Relaxed structures: Ge0.875Sn0.125/Si0.09375Ge0.90625 on Ge0.9Sn0.1(001)

Each layer is strained to the substrate's lattice, and an alloy is one quasirandom cell.

Bulk Si0.09375Ge0.90625, strained in its (001) plane (29 Ge and 3 Si atoms), relaxed in r2SCAN+rVV10:
32
Lattice="8.1162 0 0 0 8.1162 0 0 0 11.0983" pbc="T T T"
Si 0.024 0.005 0.722
Ge 4.034 0.005 0.723
Ge 4.062 4.054 0.701
Ge 8.113 4.054 0.7
Si 2.002 0.001 2.058
Ge 6.116 0.028 2.081
Ge 6.088 4.029 2.105
Ge 2.028 4.058 2.081
Ge 2.024 1.997 3.438
Ge 2.023 6.12 3.438
Si 6.091 2.024 3.462
Ge 6.091 6.092 3.462
Ge 4.082 2.02 4.819
Ge 8.091 2.024 4.826
Ge 0.003 6.091 4.85
Ge 4.054 6.096 4.842
Ge 4.063 0.004 6.236
Ge 8.111 0.004 6.237
Ge 4.059 4.054 6.229
Ge 8.115 4.054 6.23
Ge 2.029 0.004 7.623
Ge 6.087 0 7.631
Ge 2.025 4.054 7.629
Ge 6.091 4.058 7.637
Ge 2.025 2.025 9.023
Ge 6.092 2.02 9.031
Ge 2.025 6.091 9.024
Ge 6.092 6.096 9.032
Ge 0.006 1.997 10.434
Ge 4.054 2.024 10.411
Ge 0.001 6.12 10.441
Ge 4.058 6.092 10.418

A superlattice of the two layers (85 Ge, 6 Si and 5 Sn atoms), relaxed in r2SCAN:
96
Lattice="8.1162 0 0 0 8.1162 0 0 0 34.0085" pbc="T T T"
Ge 4.072 4.051 0.726
Ge 8.102 4.078 0.709
Ge 8.106 8.088 0.74
Ge 4.071 0.003 0.77
Ge 2.017 4.073 2.086
Ge 2.016 8.094 2.142
Ge 6.101 4.069 2.156
Ge 6.104 8.098 2.179
Ge 6.178 2.03 3.547
Ge 1.946 2.053 3.454
Ge 2.041 6.054 3.558
Ge 6.08 6.079 3.614
Ge 0.052 2.048 4.982
Sn 4.016 2.043 4.994
Ge 0.027 6.064 4.978
Ge 4.036 6.057 5.036
Ge 0.107 8.105 6.348
Ge 0.029 4.068 6.435
Ge 3.938 8.035 6.467
Ge 4.043 4.119 6.553
Sn 6.116 0.053 7.853
Ge 6.128 4.027 7.863
Ge 2 4.089 7.945
Ge 1.986 8.078 7.936
Ge 1.948 2.029 9.306
Ge 6.184 2.129 9.377
Ge 2.009 6.082 9.426
Sn 6.09 6.011 9.51
Ge 0.027 2.055 10.846
Sn 4.045 2.054 10.858
Ge 0.106 6.074 10.943
Ge 3.942 6.067 10.968
Ge 0.023 0.005 12.278
Ge 0.046 4.063 12.323
Ge 4.014 4.122 12.446
Ge 4.036 8.055 12.387
Ge 6.13 4.093 13.746
Ge 6.123 8.085 13.715
Ge 1.985 4.068 13.826
Ge 1.993 8.111 13.763
Ge 6.182 2.016 15.088
Ge 1.934 2.014 15.15
Ge 1.997 6.106 15.225
Ge 6.12 6.104 15.201
Sn 4.071 2.019 16.597
Ge 8.104 1.988 16.619
Ge 4.065 6.102 16.601
Ge 8.109 6.129 16.661
Si 0.014 0.007 18.043
Ge 8.105 4.051 18.006
Ge 4.07 4.146 18.071
Ge 4.042 8.032 18.108
Ge 6.128 0.011 19.444
Ge 2.014 4.075 19.418
Si 1.989 8.101 19.404
Ge 6.102 4.05 19.457
Ge 2.027 1.999 20.772
Si 6.088 2.027 20.805
Ge 1.997 6.119 20.806
Ge 6.115 6.091 20.842
Ge 4.08 2.022 22.171
Ge 8.093 2.026 22.174
Ge 0.004 6.09 22.245
Ge 4.05 6.095 22.194
Ge 4.061 0.004 23.596
Ge 8.112 0.014 23.61
Ge 0 4.044 23.605
Ge 4.056 4.054 23.591
Ge 2.031 0.008 24.997
Ge 6.084 0.003 25.004
Ge 2.027 4.05 25.003
Ge 6.088 4.055 25.01
Ge 2.027 2.026 26.404
Ge 6.088 2.021 26.413
Ge 2.025 6.09 26.401
Ge 6.091 6.095 26.41
Ge 0.006 1.997 27.819
Ge 4.052 2.024 27.797
Ge 0.002 6.118 27.826
Ge 4.057 6.09 27.804
Si 0.025 0.005 29.21
Ge 4.032 0.007 29.208
Ge 4.06 4.05 29.191
Ge 8.114 4.052 29.194
Si 2.003 0.002 30.554
Ge 6.113 0.03 30.567
Ge 6.085 4.023 30.6
Ge 2.031 4.053 30.584
Ge 2.032 6.122 31.938
Ge 6.082 6.095 31.945
Ge 2.022 1.991 31.952
Si 6.093 2.015 31.964
Ge 4.088 2.009 33.334
Ge 8.085 2.016 33.349
Ge 8.11 6.094 33.322
Ge 4.063 6.102 33.356
